Relaxed crystal structures

Sr4Al6O12Te (I-43m), relaxed in r2SCAN:
{"group": "I-43m", "cell": {"a": 9.393}, "sites": [["Sr", "8c", 0.2075, 0.2075, 0.2075], ["Al", "12d", 0.25, 0.5, 0], ["Te", "2a", 0, 0, 0], ["O", "24g", 0.1564, 0.1564, 0.4653]]}

Sr4Al5SiAsO12 (I-4), relaxed in r2SCAN:
{"group": "I-4", "cell": {"a": 9.308, "c": 9.239}, "sites": [["Sr", "8g", 0.1947, 0.1845, 0.1883], ["Al", "8g", 0.2493, 0.501, -0.0001], ["Al", "2d", 0, 0.5, 0.75], ["Si", "2c", 0, 0.5, 0.25], ["As", "2a", 0, 0, 0], ["O", "8g", 0.1559, 0.1549, 0.4593], ["O", "8g", 0.4568, 0.1538, 0.1541], ["O", "8g", 0.1418, 0.4608, 0.1544]]}

Li2Sr3Sc2O5Te2 (I4/mmm), relaxed in r2SCAN:
{"group": "I4/mmm", "cell": {"a": 4.177, "c": 28.673}, "sites": [["Sr", "2b", 0, 0, 0.5], ["Sr", "4e", 0, 0, 0.3722], ["Sc", "4e", 0, 0, 0.0682], ["O", "8g", 0, 0.5, 0.0762], ["O", "2a", 0, 0, 0], ["Li", "4d", 0, 0.5, 0.25], ["Te", "4e", 0, 0, 0.1889]]}

Li2BaSr2Sc2O5Te2 (I4/mmm), relaxed in r2SCAN:
{"group": "I4/mmm", "cell": {"a": 4.201, "c": 28.778}, "sites": [["Ba", "2b", 0, 0, 0.5], ["Sr", "4e", 0, 0, 0.3711], ["Sc", "4e", 0, 0, 0.0691], ["O", "8g", 0, 0.5, 0.0776], ["O", "2a", 0, 0, 0], ["Li", "4d", 0, 0.5, 0.25], ["Te", "4e", 0, 0, 0.1893]]}

Li2Ba2Sr2Sc2HfO8Te2 (I4/mmm), relaxed in r2SCAN:
{"group": "I4/mmm", "cell": {"a": 4.191, "c": 37.197}, "sites": [["Hf", "2a", 0, 0, 0], ["Ba", "4e", 0, 0, 0.4435], ["Sr", "4e", 0, 0, 0.3439], ["Sc", "4e", 0, 0, 0.1095], ["O", "4c", 0, 0.5, 0], ["O", "4e", 0, 0, 0.0559], ["O", "8g", 0, 0.5, 0.1164], ["Li", "4d", 0, 0.5, 0.25], ["Te", "4e", 0, 0, 0.2029]]}

LiBa2Sr2AgSc2HfO8Te2 (I-4m2), relaxed in r2SCAN:
{"group": "I-4m2", "cell": {"a": 4.196, "c": 37.501}, "sites": [["Hf", "2a", 0, 0, 0], ["Ba", "4e", 0, 0, 0.4439], ["Sr", "4e", 0, 0, 0.345], ["Sc", "4e", 0, 0, 0.1086], ["O", "4f", 0, 0.5, 0], ["O", "4e", 0, 0, 0.0554], ["O", "4f", 0, 0.5, 0.1152], ["O", "4f", 0, 0.5, 0.8845], ["Li", "2c", 0, 0.5, 0.25], ["Ag", "2d", 0, 0.5, 0.75], ["Te", "4e", 0, 0, 0.2003]]}

Ba2Sr2CdSc2HfO8Te2 (I-4m2), relaxed in r2SCAN:
{"group": "I-4m2", "cell": {"a": 4.187, "c": 37.663}, "sites": [["Hf", "2a", 0, 0, 0], ["Ba", "4e", 0, 0, 0.4441], ["Sr", "4e", 0, 0, 0.3455], ["Sc", "4e", 0, 0, 0.1082], ["O", "4f", 0, 0.5, -0.0001], ["O", "4e", 0, 0, 0.0552], ["O", "4f", 0, 0.5, 0.1145], ["O", "4f", 0, 0.5, 0.8844], ["Cd", "2d", 0, 0.5, 0.75], ["Te", "4e", 0, 0, 0.2001]]}

Ba2Sr2ZnSc2HfO8Te2 (I-4m2), relaxed in r2SCAN:
{"group": "I-4m2", "cell": {"a": 4.177, "c": 36.698}, "sites": [["Hf", "2a", 0, 0, 0], ["Ba", "4e", 0, 0, 0.4425], ["Sr", "4e", 0, 0, 0.3413], ["Sc", "4e", 0, 0, 0.1112], ["O", "4f", 0, 0.5, -0.0001], ["O", "4e", 0, 0, 0.0567], ["O", "4f", 0, 0.5, 0.1176], ["O", "4f", 0, 0.5, 0.8811], ["Zn", "2d", 0, 0.5, 0.75], ["Te", "4e", 0, 0, 0.2058]]}

LiBaSr2CuSc2O5Te2 (I-4m2), relaxed in r2SCAN:
{"group": "I-4m2", "cell": {"a": 4.191, "c": 28.296}, "sites": [["Ba", "2b", 0, 0, 0.5], ["Sr", "4e", 0, 0, 0.3685], ["Sc", "4e", 0, 0, 0.0703], ["O", "2a", 0, 0, 0], ["O", "4f", 0, 0.5, 0.0788], ["O", "4f", 0, 0.5, 0.9205], ["Li", "2c", 0, 0.5, 0.25], ["Cu", "2d", 0, 0.5, 0.75], ["Te", "4e", 0, 0, 0.192]]}

LiBa2Sr4CuZnSc4O10Te4 (C222), relaxed in r2SCAN:
{"group": "C222", "cell": {"a": 5.916, "b": 28.218, "c": 5.931}, "sites": [["Cu", "2a", 0, 0, 0], ["Li", "2b", 0, 0.5, 0], ["Zn", "2c", 0.5, 0, 0.5], ["Te", "8l", 0.2429, 0.0571, 0.2542], ["Sr", "8l", 0.252, 0.1181, 0.7512], ["Sc", "8l", 0.2499, 0.1794, 0.2503], ["Ba", "4k", 0.25, 0.25, 0.7501], ["O", "4k", 0.25, 0.25, 0.2496], ["O", "4g", 0, 0.1696, 0], ["O", "4g", 0, 0.6714, 0], ["O", "4h", 0, 0.171, 0.5], ["O", "4h", 0, 0.6703, 0.5]]}

Li4Ba6Sr6Ag2Sc6Hf3O24Te6 (F222), relaxed in r2SCAN:
{"group": "F222", "cell": {"a": 5.931, "b": 17.793, "c": 37.385}, "sites": [["Li", "4a", 0, 0, 0], ["Li", "4b", 0, 0, 0.5], ["Li", "8f", 0, 0.1688, 0], ["Ag", "8f", 0, 0.3354, 0], ["Te", "16k", 0.2413, 0.0811, 0.0484], ["Te", "8h", 0.25, 0.25, 0.5495], ["Sr", "16k", 0.2472, 0.5835, 0.0947], ["Sr", "8h", 0.25, 0.25, 0.0944], ["Sc", "16k", 0.2491, 0.0834, 0.1411], ["Sc", "8h", 0.25, 0.25, 0.6411], ["Ba", "16k", 0.2497, 0.5833, 0.1938], ["Ba", "8h", 0.25, 0.25, 0.1937], ["Hf", "8i", 0.25, 0.0834, 0.25], ["Hf", "4d", 0.25, 0.25, 0.75], ["O", "16k", 0, 0.3333, 0.25], ["O", "8g", 0, 0, 0.25], ["O", "16k", 0.2497, 0.0833, 0.1944], ["O", "8h", 0.25, 0.25, 0.6944], ["O", "8g", 0, 0, 0.1341], ["O", "8g", 0, 0, 0.6344], ["O", "16k", 0.0009, 0.3332, 0.1342], ["O", "16k", -0.0006, 0.1666, 0.1344]]}

Li4Ba6Sr6Ag2Sc6Hf3O24Te6 (Immm), relaxed in r2SCAN:
{"group": "Immm", "cell": {"a": 4.195, "b": 12.58, "c": 37.385}, "sites": [["Hf", "2a", 0, 0, 0], ["Hf", "4g", 0, 0.3335, 0], ["Ba", "4i", 0, 0, 0.4436], ["Ba", "8l", 0, 0.3332, 0.4438], ["Sr", "4i", 0, 0, 0.3438], ["Sr", "8l", 0, 0.333, 0.345], ["Sc", "4i", 0, 0, 0.1088], ["Sc", "8l", 0, 0.3339, 0.109], ["Te", "4i", 0, 0, 0.1999], ["Te", "8l", 0, 0.3282, 0.202], ["Ag", "4j", 0.5, 0, 0.2503], ["Li", "8l", 0, 0.1622, 0.25], ["O", "2b", 0, 0.5, 0.5], ["O", "2d", 0.5, 0, 0.5], ["O", "4g", 0, 0.1668, 0], ["O", "4h", 0, 0.1667, 0.5], ["O", "4i", 0, 0, 0.0555], ["O", "8l", 0, 0.3342, 0.0556], ["O", "4j", 0.5, 0, 0.1155], ["O", "4j", 0.5, 0, 0.3836], ["O", "8l", 0, 0.167, 0.1155], ["O", "8l", 0, 0.1662, 0.3842]]}
